Relaxed surfaces of TiGeSb (P4/nmm)

Miller indices refer to the conventional cell with roughly a = 3.7 Å, c = 8.2 Å. A slab's termination, or an adsorbate's site, needn't be the most stable one. Unless it was free, the lattice is the bulk crystal's, which may come from another functional.

A (100) slab (12 Ge, 12 Sb and 12 Ti atoms), relaxed in RPBE:
36
Lattice="3.7562 0 0 0 16.6565 0 0 0 25.9685" pbc="T T F"
Ge 2.817 0.037 7.318
Sb 0.939 11.751 7.319
Ti 0.939 14.636 7.541
Ge 0.939 -0.001 9.168
Sb 2.817 4.918 9.153
Ge 0.939 8.353 9.232
Sb 2.817 13.439 9.222
Ti 2.817 1.964 9.277
Ti 2.817 10.44 9.264
Sb 0.939 3.221 10.985
Ti 0.939 6.263 11.037
Ge 2.817 8.328 11.026
Ge 2.817 16.624 11.132
Sb 0.939 11.481 11.16
Ti 0.939 14.585 11.166
Ti 2.817 2.064 12.944
Ge 0.939 0.003 12.985
Sb 2.817 5.143 12.953
Ge 0.939 8.331 12.984
Ti 2.817 10.392 13.025
Sb 2.817 13.471 13.015
Sb 0.939 3.153 14.809
Ti 0.939 6.257 14.803
Ge 2.817 8.296 14.836
Ge 2.817 0 14.943
Ti 0.939 14.591 14.932
Sb 0.939 11.549 14.983
Ge 0.939 0.024 16.736
Ti 2.817 2.112 16.705
Sb 2.817 5.11 16.747
Ti 2.817 10.292 16.691
Ge 0.939 8.327 16.8
Sb 2.817 13.246 16.816
Ti 0.939 6.308 18.428
Sb 0.939 3.423 18.65
Ge 2.817 8.366 18.65

A (100) slab with Cl added as an adsorbate (1 Cl, 24 Ge, 24 Sb and 24 Ti atoms), relaxed in RPBE with the first 42 atoms held:
73
Lattice="7.5123 0 0 0 16.6565 0 0 0 25.9685" pbc="T T F"
Ge 2.817 0.037 6.068
Ge 6.573 0.037 6.068
Sb 0.939 11.751 6.069
Sb 4.695 11.751 6.069
Ti 0.939 14.636 6.291
Ti 4.695 14.636 6.291
Ge 0.939 -0.001 7.918
Ge 4.695 -0.001 7.918
Sb 2.817 4.918 7.903
Sb 6.573 4.918 7.903
Ti 2.817 1.964 8.027
Ti 6.573 1.964 8.027
Ge 0.939 8.353 7.982
Ge 4.695 8.353 7.982
Ti 2.817 10.44 8.014
Ti 6.573 10.44 8.014
Sb 2.817 13.439 7.972
Sb 6.573 13.439 7.972
Sb 0.939 3.221 9.735
Sb 4.695 3.221 9.735
Ti 0.939 6.263 9.787
Ti 4.695 6.263 9.787
Ge 2.817 8.328 9.776
Ge 6.573 8.328 9.776
Sb 0.939 11.481 9.91
Sb 4.695 11.481 9.91
Ti 0.939 14.585 9.916
Ti 4.695 14.585 9.916
Ge 2.817 16.624 9.882
Ge 6.573 16.624 9.882
Ge 0.939 0.003 11.735
Ge 4.695 0.003 11.735
Ti 2.817 2.064 11.694
Ti 6.573 2.064 11.694
Sb 2.817 5.143 11.703
Sb 6.573 5.143 11.703
Ge 0.939 8.331 11.734
Ge 4.695 8.331 11.734
Ti 2.817 10.392 11.775
Ti 6.573 10.392 11.775
Sb 2.817 13.471 11.765
Sb 6.573 13.471 11.765
Sb 0.935 3.171 13.552
Sb 4.699 3.171 13.552
Ti 0.934 6.254 13.56
Ti 4.701 6.254 13.56
Ge 2.817 8.283 13.591
Ge 6.573 8.283 13.595
Ge 2.817 0.003 13.684
Sb 0.918 11.549 13.72
Sb 4.716 11.549 13.72
Ti 0.94 14.592 13.679
Ti 4.694 14.592 13.679
Ge 6.573 16.652 13.685
Ti 2.817 2.112 15.444
Ti 6.573 2.131 15.412
Ti 2.817 10.325 15.378
Ge 0.94 0.026 15.476
Ge 4.694 0.026 15.476
Sb 2.817 5.11 15.48
Ti 6.573 10.266 15.468
Sb 2.817 13.251 15.543
Ge 0.924 8.302 15.582
Ge 4.71 8.302 15.582
Sb 6.573 13.237 15.556
Sb 6.573 5.18 15.653
Sb 0.88 3.359 17.344
Sb 4.754 3.359 17.344
Ge 2.817 8.552 17.33
Ti 1.157 6.315 17.384
Ti 4.477 6.315 17.384
Ge 6.573 8.348 17.452
Cl 2.817 5.837 19.21

A (100) slab with Cl added as an adsorbate (1 Cl, 24 Ge, 24 Sb and 24 Ti atoms), relaxed in RPBE with the first 42 atoms held:
73
Lattice="7.5123 0 0 0 16.6565 0 0 0 25.9685" pbc="T T F"
Ge 2.817 0.037 6.068
Ge 6.573 0.037 6.068
Sb 0.939 11.751 6.069
Sb 4.695 11.751 6.069
Ti 0.939 14.636 6.291
Ti 4.695 14.636 6.291
Ge 0.939 -0.001 7.918
Ge 4.695 -0.001 7.918
Sb 2.817 4.918 7.903
Sb 6.573 4.918 7.903
Ti 2.817 1.964 8.027
Ti 6.573 1.964 8.027
Ge 0.939 8.353 7.982
Ge 4.695 8.353 7.982
Ti 2.817 10.44 8.014
Ti 6.573 10.44 8.014
Sb 2.817 13.439 7.972
Sb 6.573 13.439 7.972
Sb 0.939 3.221 9.735
Sb 4.695 3.221 9.735
Ti 0.939 6.263 9.787
Ti 4.695 6.263 9.787
Ge 2.817 8.328 9.776
Ge 6.573 8.328 9.776
Sb 0.939 11.481 9.91
Sb 4.695 11.481 9.91
Ti 0.939 14.585 9.916
Ti 4.695 14.585 9.916
Ge 2.817 16.624 9.882
Ge 6.573 16.624 9.882
Ge 0.939 0.003 11.735
Ge 4.695 0.003 11.735
Ti 2.817 2.064 11.694
Ti 6.573 2.064 11.694
Sb 2.817 5.143 11.703
Sb 6.573 5.143 11.703
Ge 0.939 8.331 11.734
Ge 4.695 8.331 11.734
Ti 2.817 10.392 11.775
Ti 6.573 10.392 11.775
Sb 2.817 13.471 11.765
Sb 6.573 13.471 11.765
Sb 0.939 3.166 13.549
Sb 4.695 3.176 13.558
Ti 0.939 6.257 13.555
Ti 4.695 6.253 13.567
Ge 2.799 8.288 13.59
Ge 6.592 8.288 13.59
Ge 2.817 0.003 13.687
Ge 6.574 0.003 13.687
Sb 0.939 11.549 13.726
Sb 4.695 11.55 13.729
Ti 0.939 14.594 13.679
Ti 4.695 14.597 13.683
Ti 2.821 2.123 15.441
Ti 6.569 2.123 15.441
Ti 2.808 10.295 15.442
Ti 6.582 10.295 15.442
Ge 0.939 0.035 15.479
Ge 4.695 0.029 15.479
Ge 4.695 8.311 15.491
Sb 2.785 5.133 15.559
Sb 6.605 5.133 15.559
Ge 0.939 8.317 15.635
Sb 2.815 13.245 15.552
Sb 6.575 13.245 15.552
Ti 4.695 6.336 17.228
Sb 0.939 3.34 17.35
Sb 4.695 3.429 17.374
Ti 0.939 6.314 17.449
Ge 2.927 8.432 17.39
Ge 6.464 8.432 17.39
Cl 0.939 6.338 19.708
